Relaxed structures from a DFT study of the recoil ejection of OH from the surface of hydroxylated monoclinic HfO2(001), with 7.6 bridging OH per nm²

They can include metastable forms, forms that only their symmetry keeps from distorting, and reference structures, such as a clean host or a free molecule. Many lattices were held, and may come from another functional. Learned potentials proposed many of the starting structures, and made any amorphous part.

A slab (16 H, 32 Hf and 72 O atoms), relaxed in r2SCAN with the first 36 atoms held:
120
Lattice="10.179 0 0 0 10.3684 0 0 0 25.5" pbc="T T F"
H 3.292 1.962 2
H 8.381 1.962 2.001
H 3.289 7.146 2
H 8.379 7.145 2
O 3.831 1.323 2.473
O 8.92 1.323 2.473
O 3.829 6.508 2.472
O 8.919 6.507 2.472
H 0.565 0.193 2.641
H 5.654 0.192 2.641
H 0.564 5.377 2.64
H 5.653 5.374 2.643
O 4.339 3.886 2.775
O 9.429 3.885 2.775
O 4.34 9.069 2.774
O 9.429 9.069 2.774
O 1.188 0.791 3.1
O 6.277 0.791 3.099
O 1.187 5.975 3.099
O 6.276 5.973 3.1
Hf 2.993 4.966 3.691
Hf 8.083 4.966 3.691
Hf 2.994 10.15 3.691
Hf 8.083 10.15 3.691
Hf 5.069 2.405 3.925
Hf 10.159 2.406 3.925
Hf 5.069 7.59 3.924
Hf 10.158 7.59 3.924
O 1.733 3.438 4.218
O 6.823 3.437 4.218
O 1.733 8.621 4.218
O 6.823 8.621 4.218
O 3.591 1.225 5.029
O 8.681 1.225 5.029
O 3.591 6.409 5.028
O 8.681 6.409 5.028
O 4.026 3.89 5.309
O 9.116 3.89 5.309
O 4.026 9.074 5.309
O 9.116 9.074 5.309
O 0.815 1.642 5.827
O 5.904 1.642 5.827
O 0.815 6.826 5.827
O 5.904 6.826 5.827
Hf 2.459 2.771 6.194
Hf 7.548 2.77 6.194
Hf 2.459 7.954 6.194
Hf 7.548 7.955 6.194
Hf 4.7 0.219 6.651
Hf 9.79 0.219 6.651
Hf 4.701 5.403 6.651
Hf 9.79 5.403 6.651
O 1.293 4.253 6.943
O 6.382 4.253 6.943
O 1.293 9.437 6.943
O 6.382 9.437 6.943
O 3.134 1.328 7.585
O 8.224 1.328 7.585
O 3.134 6.512 7.585
O 8.223 6.512 7.585
O 3.617 3.84 7.871
O 8.707 3.84 7.871
O 3.617 9.024 7.871
O 8.707 9.024 7.871
O 0.367 0.91 8.517
O 5.456 0.91 8.517
O 0.367 6.095 8.516
O 5.456 6.094 8.517
Hf 2.053 4.946 8.806
Hf 7.142 4.946 8.806
Hf 2.053 10.131 8.806
Hf 7.142 10.131 8.806
Hf 4.291 2.4 9.263
Hf 9.38 2.4 9.263
Hf 4.291 7.584 9.263
Hf 9.38 7.584 9.263
O 0.856 3.514 9.617
O 5.945 3.514 9.617
O 0.856 8.698 9.617
O 5.945 8.698 9.617
O 2.722 1.275 10.153
O 7.811 1.275 10.153
O 2.722 6.46 10.153
O 7.811 6.46 10.153
O 3.169 3.943 10.425
O 8.258 3.943 10.425
O 3.169 9.127 10.425
O 8.258 9.127 10.425
O 5.009 1.749 11.251
O 10.099 1.749 11.251
O 5.009 6.933 11.251
O 10.099 6.933 11.251
Hf 1.678 2.761 11.524
Hf 6.767 2.761 11.524
Hf 1.678 7.945 11.524
Hf 6.767 7.945 11.524
Hf 3.749 0.214 11.77
Hf 8.839 0.214 11.77
Hf 3.749 5.398 11.77
Hf 8.839 5.398 11.77
O 0.479 4.395 12.318
O 5.569 4.395 12.318
O 0.479 9.579 12.319
O 5.569 9.579 12.318
O 2.413 1.304 12.692
O 7.502 1.303 12.692
O 2.413 6.488 12.692
O 7.502 6.488 12.692
H 1.106 4.998 12.775
H 6.196 4.999 12.774
H 1.105 10.181 12.776
H 6.195 10.182 12.775
O 2.915 3.858 12.964
O 8.004 3.857 12.964
O 2.915 9.042 12.964
O 8.004 9.042 12.964
H 3.428 3.218 13.47
H 8.518 3.218 13.469
H 3.428 8.402 13.47
H 8.517 8.402 13.469
